Relaxed point defects in In4As3P (Pmm2)

Each is one defect in a periodic cell, named by the atoms that it adds and removes. Nearby atoms may have rearranged, and its site needn't be the most stable one. Unless it was free, the lattice is the bulk crystal's, which may come from another functional.

Co in place of one In atom (As18CoIn23P6, charge -4), loosely relaxed in r2SCAN+rVV10:
48
Lattice="0 8.5309 -6.0316 0 8.5309 6.0316 12.7926 0 0" pbc="T T T"
As 2.092 8.577 -4.518
As 6.394 8.562 -4.509
As 10.694 8.572 -4.494
In 2.083 10.877 -3.146
In 10.679 10.881 -3.14
In 1.993 6.394 -2.993
In 6.392 6.372 -2.995
In 10.795 6.373 -2.985
In 6.382 10.765 -3.006
As 4.224 2.215 -1.51
As 8.571 2.21 -1.511
As 4.219 6.345 -1.51
As 8.565 6.341 -1.509
As 4.214 10.705 -1.51
As 8.551 10.707 -1.507
As 12.783 10.683 -1.524
As 4.236 14.911 -1.504
As 8.569 14.919 -1.511
As 12.779 2.486 -1.308
As 0.006 6.057 -1.296
In 0.003 8.416 -0.132
In 4.229 0.038 -0.016
In 8.565 0.036 -0.01
In 4.22 8.519 -0.014
In 8.556 8.515 -0.017
In 12.79 12.81 0.036
Co 0.002 4.261 0.076
In 4.246 12.804 0.088
In 8.536 12.815 0.082
In 4.101 4.279 0.202
In 8.689 4.27 0.203
P 11.053 4.267 1.24
P 1.741 4.288 1.251
P 6.396 4.283 1.486
As 2.085 8.521 1.527
As 6.389 8.532 1.52
As 10.696 8.506 1.507
P 2.116 12.818 1.526
P 6.394 12.81 1.524
P 10.668 12.81 1.521
In 2.106 6.217 2.891
In 10.703 6.205 2.885
In 6.402 6.33 3.024
In 1.996 10.714 3.043
In 6.398 10.715 3.037
In 10.789 10.694 3.026
As 0.003 6.409 4.508
In 12.777 8.669 5.912

Co in place of one In atom (As18CoIn23P6, charge -3, atomic moments summing to 1 μB), relaxed in r2SCAN+rVV10:
48
Lattice="0 8.5309 -6.0316 0 8.5309 6.0316 12.7926 0 0" pbc="T T T"
As 2.09 8.53 -4.486
As 6.393 8.547 -4.502
As 10.696 8.532 -4.486
In 2.077 10.83 -3.138
In 10.705 10.831 -3.139
In 10.774 6.341 -2.956
In 6.391 6.352 -3.004
In 6.389 10.758 -3.02
In 2.014 6.347 -2.947
As 4.222 2.197 -1.487
As 8.558 2.193 -1.492
As 4.235 6.337 -1.493
As 8.552 6.334 -1.501
As 4.216 10.712 -1.528
As 8.567 10.714 -1.532
As 12.788 10.68 -1.507
As 4.242 14.911 -1.5
As 8.561 14.913 -1.515
As 12.768 2.406 -1.337
As 12.788 6.053 -1.285
In 0.003 8.412 -0.121
In 4.227 0.016 0.003
In 8.561 0.013 -0.002
In 4.213 8.53 -0.025
In 8.562 8.525 -0.036
Co 0.012 4.182 0.13
In 4.242 12.802 0.086
In 8.541 12.809 0.079
In 12.787 12.803 0.062
In 4.133 4.268 0.192
In 8.658 4.265 0.185
P 1.826 4.3 1.321
P 10.973 4.28 1.299
P 6.397 4.285 1.492
As 2.086 8.53 1.526
As 6.391 8.547 1.496
As 10.693 8.515 1.5
P 2.118 12.805 1.539
P 6.392 12.79 1.523
P 10.662 12.796 1.533
In 10.699 6.243 2.902
In 2.112 6.258 2.919
In 6.398 6.343 3.01
In 6.391 10.705 3.043
In 10.752 10.685 3.038
In 2.019 10.705 3.057
As 0.002 6.393 4.518
In 12.788 8.622 5.943

Co in place of one In atom (As18CoIn23P6, charge -1, atomic moments summing to 2.6 μB), loosely relaxed in r2SCAN+rVV10:
48
Lattice="0 8.5309 -6.0316 0 8.5309 6.0316 12.7926 0 0" pbc="T T T"
As 2.104 8.519 -4.495
As 6.393 8.522 -4.527
As 10.681 8.522 -4.495
In 2.097 10.765 -3.088
In 10.693 10.769 -3.09
In 2.058 6.334 -2.982
In 6.392 6.349 -3.014
In 10.722 6.338 -2.983
In 6.393 10.719 -3.043
As 4.243 2.167 -1.493
As 8.542 2.171 -1.498
As 4.242 6.364 -1.495
As 8.541 6.366 -1.493
As 4.239 10.702 -1.528
As 8.55 10.705 -1.531
As 12.79 10.681 -1.498
As 4.236 14.889 -1.528
As 8.546 14.892 -1.527
As 12.789 14.92 -1.498
As 0 2.358 -1.354
As 12.786 6.184 -1.358
In 12.788 8.468 -0.055
In 4.231 8.542 -0.013
In 8.558 8.547 -0.014
Co 0 4.273 0.135
In 4.196 4.264 0.108
In 8.592 4.266 0.108
In 4.252 12.795 0.075
In 8.536 12.796 0.074
In 12.789 12.8 0.074
P 1.959 4.264 1.391
P 10.831 4.269 1.389
P 6.394 4.266 1.49
As 2.102 8.544 1.537
As 6.395 8.542 1.502
As 10.684 8.546 1.541
P 2.125 12.797 1.526
P 6.395 12.797 1.515
P 10.661 12.798 1.528
In 2.094 6.293 2.941
In 10.688 6.294 2.943
In 6.392 6.343 2.988
In 6.392 10.711 3.017
In 2.06 10.724 3.05
In 10.73 10.728 3.053
In 4.233 8.515 6.017
In 8.553 8.52 6.015
In 12.789 8.599 5.978

Co in place of one In atom (As18CoIn23P6, charge +1, atomic moments summing to 1.2 μB), loosely relaxed in r2SCAN+rVV10:
48
Lattice="0 8.5309 -6.0316 0 8.5309 6.0316 12.7926 0 0" pbc="T T T"
In 4.237 8.542 -5.99
In 0.049 8.596 -5.952
As 6.398 8.494 -4.487
As 10.67 8.531 -4.473
As 2.168 8.737 -4.307
In 2.144 6.368 -3.05
Co 2.136 10.737 -3.053
In 6.361 6.284 -3.024
In 10.682 6.309 -3.028
In 6.36 10.69 -3.036
In 10.694 10.737 -3.031
As 4.053 10.67 -1.673
As 0.218 10.753 -1.679
As 0.004 2.176 -1.484
As 4.255 2.156 -1.483
As 8.525 2.162 -1.494
As 0.03 6.339 -1.478
As 4.231 6.298 -1.453
As 8.524 6.341 -1.518
As 8.528 10.697 -1.512
As 4.242 14.921 -1.483
As 0.016 14.972 -1.446
In 4.225 8.532 -0.08
In 0.064 8.577 -0.108
In 8.529 8.52 -0.04
In 0.02 12.79 0.023
In 4.202 12.753 0.002
In 0.014 4.234 0.147
In 8.512 4.265 0.092
In 8.518 12.802 0.064
In 4.203 4.19 0.176
P 6.378 4.263 1.54
P 10.65 4.299 1.533
As 2.133 8.522 1.511
As 6.372 8.549 1.472
As 10.705 8.565 1.452
P 2.122 12.806 1.5
P 6.351 12.764 1.458
P 10.676 12.778 1.474
P 2.096 4.07 1.732
In 2.11 6.32 3.008
In 6.367 6.372 2.994
In 10.694 6.404 3
In 2.13 10.718 2.999
In 6.387 10.709 2.991
In 10.657 10.712 2.99
As 8.533 6.384 4.505
In 8.537 8.521 6.025

Ni in place of one In atom (As18In23NiP6, charge -1, atomic moments summing to 1.6 μB), relaxed in r2SCAN+rVV10:
48
Lattice="0 8.5309 -6.0316 0 8.5309 6.0316 12.7926 0 0" pbc="T T T"
As 2.099 8.495 -4.491
As 6.392 8.522 -4.537
As 10.687 8.507 -4.488
In 2.103 10.757 -3.112
In 10.682 10.772 -3.11
In 2.056 6.309 -2.962
In 10.736 6.321 -2.96
In 6.397 6.355 -3.026
In 6.392 10.709 -3.041
As 4.253 2.16 -1.498
As 8.534 2.171 -1.501
As 4.256 6.364 -1.501
As 8.537 6.374 -1.495
As 4.236 10.701 -1.534
As 8.549 10.71 -1.532
As 12.79 10.675 -1.523
As 4.234 14.881 -1.533
As -0.001 2.427 -1.307
As 0.001 6.116 -1.313
In 0 8.452 -0.065
In 4.228 8.542 -0.017
In 8.561 8.555 -0.013
In 4.244 4.26 0.096
In 8.539 4.27 0.097
In 4.252 12.789 0.072
In 8.535 12.802 0.071
In 12.79 12.797 0.06
Ni 12.786 4.272 0.282
P 2.014 4.261 1.346
P 10.766 4.275 1.353
P 6.391 4.266 1.509
As 6.393 8.542 1.493
As 2.101 8.561 1.542
As 10.692 8.57 1.543
P 2.124 12.79 1.52
P 6.395 12.797 1.51
P 10.663 12.803 1.52
In 2.098 6.291 2.918
In 10.678 6.304 2.924
In 6.391 6.352 2.991
In 6.393 10.707 3.004
In 2.051 10.739 3.073
In 10.737 10.753 3.073
As 8.545 6.366 4.502
As 12.787 6.392 4.513
In 4.228 8.506 6.013
In 8.558 8.521 6.016
In 12.788 8.613 5.969

Ni in place of one In atom (As18In23NiP6, charge +1, atomic moments summing to 1.5 μB), loosely relaxed in r2SCAN+rVV10:
48
Lattice="0 8.5309 -6.0316 0 8.5309 6.0316 12.7926 0 0" pbc="T T T"
Ni 0.002 8.541 -5.992
As 1.937 8.543 -4.704
As 10.865 8.525 -4.699
As 6.392 8.528 -4.502
In 2.082 6.355 -3.119
In 10.69 6.362 -3.11
In 2.078 10.702 -3.11
In 10.694 10.689 -3.119
In 6.391 6.323 -3.045
In 6.393 10.73 -3.044
As 4.226 6.389 -1.556
As 4.227 10.666 -1.554
As 8.561 10.667 -1.552
As 4.264 2.181 -1.478
As 8.532 2.18 -1.462
As 8.558 6.388 -1.546
As 12.79 6.362 -1.526
As 12.783 10.707 -1.521
As 4.259 14.875 -1.473
As 8.532 14.88 -1.473
As 0.015 1.932 -1.287
As 0 15.15 -1.278
In 0.001 8.534 -0.022
In 4.259 8.523 -0.024
In 8.525 8.529 -0.021
In 12.789 4.232 0.062
In 4.226 4.304 0.082
In 8.556 4.314 0.09
In 4.234 12.745 0.08
In 8.555 12.746 0.079
In 12.783 12.829 0.059
P 2.103 4.326 1.541
P 6.393 4.29 1.49
P 10.689 4.324 1.545
As 2.127 8.53 1.526
As 6.397 8.53 1.525
As 10.671 8.525 1.531
P 2.098 12.736 1.532
P 10.686 12.739 1.547
P 6.396 12.766 1.489
In 6.39 6.342 3.01
In 6.396 10.714 3.009
In 2.086 6.397 3.079
In 10.699 6.393 3.083
In 2.092 10.661 3.074
In 10.689 10.655 3.076
In 4.248 8.528 6.013
In 8.537 8.523 6.025

Ni in place of one In atom (As18In23NiP6, charge +3), relaxed in r2SCAN+rVV10:
48
Lattice="0 8.5309 -6.0316 0 8.5309 6.0316 12.7926 0 0" pbc="T T T"
Ni 0.022 8.541 -5.968
As 10.923 8.471 -4.675
As 1.891 8.574 -4.65
As 6.401 8.515 -4.5
In 2.094 6.342 -3.074
In 6.406 6.306 -3.056
In 10.701 6.305 -3.052
In 6.396 10.718 -3.057
In 10.719 10.685 -3.087
In 2.096 10.729 -3.033
As 4.255 6.38 -1.551
As 8.557 10.635 -1.563
As 4.248 2.192 -1.452
As 0.008 6.314 -1.496
As 8.554 6.371 -1.534
As 4.262 10.658 -1.53
As 12.789 10.72 -1.48
As 8.533 14.849 -1.459
As 8.541 2.169 -1.448
As 4.244 14.873 -1.444
As 0.041 1.857 -1.306
As 12.737 15.218 -1.281
In 4.284 8.507 -0.024
In 8.502 8.512 -0.021
In 12.788 8.511 -0.022
In 8.554 17.028 -0.02
In 0.011 4.176 0.102
In 4.226 4.314 0.107
In 8.545 4.297 0.105
In 4.244 12.731 0.095
In 8.552 12.711 0.079
In 12.771 12.85 0.102
P 6.391 4.287 1.506
P 10.691 4.288 1.545
As 2.134 8.534 1.506
As 10.658 8.504 1.516
P 6.401 12.744 1.5
P 2.102 12.761 1.538
P 2.111 4.315 1.577
As 6.396 8.52 1.551
P 10.667 12.729 1.559
In 6.387 6.341 3.027
In 10.655 6.375 3.04
In 2.131 10.655 3.032
In 6.386 10.695 3.028
In 2.1 6.426 3.067
In 10.677 10.619 3.058
In 4.237 8.532 6.023

Ni in place of one In atom (As18In23NiP6, charge -3), loosely relaxed in r2SCAN+rVV10:
48
Lattice="0 8.5309 -6.0316 0 8.5309 6.0316 12.7926 0 0" pbc="T T T"
As 2.095 8.541 -4.505
As 6.395 8.536 -4.513
As 10.696 8.538 -4.493
In 2.083 10.826 -3.125
In 10.694 10.825 -3.119
In 2.004 6.36 -2.976
In 6.394 6.354 -2.995
In 10.785 6.351 -2.972
In 6.387 10.741 -3.02
As 4.227 2.187 -1.5
As 8.561 2.186 -1.502
As 4.226 6.348 -1.5
As 8.56 6.347 -1.5
As 4.222 10.698 -1.517
As 8.554 10.7 -1.517
As 12.788 10.668 -1.502
As 4.233 14.895 -1.514
As 8.562 14.901 -1.517
As 12.791 14.931 -1.504
As 12.784 2.468 -1.304
As 0.001 6.059 -1.296
In 0 8.405 -0.11
In 8.565 0.011 -0.008
In 4.22 8.523 -0.009
In 8.557 8.523 -0.012
In 4.245 12.795 0.086
In 8.539 12.801 0.081
In 12.79 12.8 0.054
In 4.124 4.266 0.167
In 8.664 4.263 0.167
Ni 12.79 4.253 0.154
P 1.822 4.271 1.315
P 10.966 4.261 1.314
P 6.394 4.268 1.48
As 2.087 8.526 1.536
As 6.39 8.533 1.517
As 10.694 8.523 1.523
P 2.119 12.801 1.528
P 6.393 12.798 1.522
P 10.665 12.799 1.525
In 2.094 6.239 2.913
In 10.702 6.237 2.907
In 6.397 6.326 3.01
In 6.394 10.71 3.037
In 10.781 10.704 3.049
In 2.004 10.712 3.058
In 12.786 8.658 5.927
In 4.229 8.54 6.021

Ni in place of one In atom (As18In23NiP6, charge -2, atomic moments summing to 0.8 μB), loosely relaxed in r2SCAN+rVV10:
48
Lattice="0 8.5309 -6.0316 0 8.5309 6.0316 12.7926 0 0" pbc="T T T"
As 2.085 8.495 -4.49
As 6.398 8.533 -4.522
As 10.709 8.496 -4.485
In 2.078 10.797 -3.16
In 10.697 10.797 -3.15
In 6.395 6.357 -3.015
In 6.388 10.728 -3.019
In 2.023 6.326 -2.934
In 10.759 6.322 -2.935
As 4.244 2.171 -1.487
As 8.546 2.17 -1.491
As 4.248 6.36 -1.493
As 8.538 6.361 -1.489
As 4.206 10.714 -1.542
As 8.569 10.714 -1.539
As 12.788 10.696 -1.53
As 4.226 14.894 -1.525
As 8.567 14.896 -1.528
As 12.789 2.413 -1.28
As 12.789 6.104 -1.255
In 12.789 8.466 -0.102
In 4.211 8.547 -0.019
In 8.562 8.549 -0.015
In 4.225 17.051 -0.001
In 8.572 17.053 -0.001
In 4.194 4.268 0.137
In 8.597 4.263 0.135
In 4.239 12.797 0.082
In 8.546 12.802 0.081
In 12.79 12.799 0.065
Ni 12.79 4.242 0.191
P 1.908 4.289 1.3
P 10.882 4.28 1.301
P 6.396 4.272 1.505
As 6.388 8.543 1.496
As 2.085 8.561 1.536
As 10.694 8.56 1.529
P 2.113 12.795 1.542
P 6.393 12.794 1.513
P 10.673 12.795 1.539
In 2.1 6.274 2.895
In 10.693 6.273 2.889
In 6.395 6.348 3.01
In 6.393 10.702 3.026
In 2.026 10.722 3.086
In 10.764 10.718 3.083
As 12.79 6.369 4.499
In 12.791 8.592 5.926

Ni in place of one In atom (As18In23NiP6, atomic moments summing to 2.2 μB), loosely relaxed in r2SCAN+rVV10:
48
Lattice="0 8.5309 -6.0316 0 8.5309 6.0316 12.7926 0 0" pbc="T T T"
In 8.522 8.527 -6.029
In 0.04 8.569 -5.987
In 4.208 8.567 -5.981
As 6.381 8.514 -4.487
As 10.664 8.52 -4.492
As 2.118 8.773 -4.336
In 6.365 6.305 -3.029
In 10.684 6.31 -3.035
In 2.126 6.412 -3.049
In 6.334 10.711 -3.013
In 10.717 10.713 -3.016
Ni 2.136 10.757 -3.05
As 0.227 10.698 -1.664
As 4.037 10.701 -1.655
As 4.262 2.162 -1.5
As 8.526 2.165 -1.49
As 12.789 2.165 -1.498
As 0.016 6.338 -1.47
As 4.234 6.335 -1.47
As 8.526 6.341 -1.515
As 8.527 10.691 -1.518
As 0.023 14.932 -1.466
As 4.24 14.93 -1.465
As 8.526 14.914 -1.516
In 0.041 8.569 -0.077
In 4.222 8.565 -0.074
In 8.527 8.522 -0.033
In 0.037 12.754 0.02
In 4.223 12.756 0.026
In 0.043 4.226 0.138
In 4.215 4.22 0.135
In 8.523 4.264 0.104
In 8.527 12.793 0.061
P 6.38 4.273 1.533
P 10.67 4.278 1.535
As 2.13 8.504 1.522
As 6.37 8.548 1.478
As 10.687 8.551 1.477
P 2.128 12.822 1.516
P 6.373 12.771 1.473
P 10.681 12.773 1.47
P 2.133 4.048 1.671
In 2.131 6.276 2.991
In 6.364 6.375 3.004
In 10.688 6.382 3.005
In 2.129 10.715 2.995
In 6.397 10.708 2.993
In 10.655 10.713 2.994

Ni in place of one In atom (As18In23NiP6, charge +2, atomic moments summing to 0.8 μB), loosely relaxed in r2SCAN+rVV10:
48
Lattice="0 8.5309 -6.0316 0 8.5309 6.0316 12.7926 0 0" pbc="T T T"
Ni 0.01 8.538 -6.004
As 1.909 8.519 -4.689
As 10.897 8.563 -4.702
As 6.398 8.529 -4.511
In 2.099 6.335 -3.096
In 6.402 6.324 -3.058
In 10.717 6.367 -3.112
In 2.07 10.693 -3.104
In 6.39 10.73 -3.057
In 10.692 10.716 -3.098
As 4.248 6.385 -1.553
As 8.571 6.399 -1.561
As 4.228 10.66 -1.561
As 8.549 10.669 -1.553
As 4.242 2.177 -1.461
As 8.523 2.204 -1.47
As 0.006 6.353 -1.518
As 12.784 10.713 -1.512
As 4.257 14.854 -1.47
As 8.542 14.882 -1.462
As 12.77 1.917 -1.275
As 0.014 15.165 -1.274
In 4.267 8.522 -0.03
In 8.517 8.53 -0.026
In 12.789 8.532 -0.025
In 12.774 4.227 0.077
In 4.228 4.307 0.088
In 8.558 4.33 0.092
In 4.229 12.726 0.089
In 8.547 12.744 0.083
In 0.004 12.831 0.066
P 2.1 4.303 1.534
P 6.397 4.296 1.488
As 2.125 8.519 1.522
As 6.395 8.529 1.532
As 10.665 8.534 1.529
P 2.096 12.726 1.549
P 6.39 12.759 1.492
P 10.686 12.76 1.531
P 10.684 4.337 1.553
In 6.401 6.344 3.013
In 6.374 10.708 3.012
In 2.103 6.379 3.057
In 10.701 6.41 3.078
In 2.084 10.634 3.073
In 10.669 10.673 3.052
In 4.244 8.509 6.002
In 8.546 8.542 6
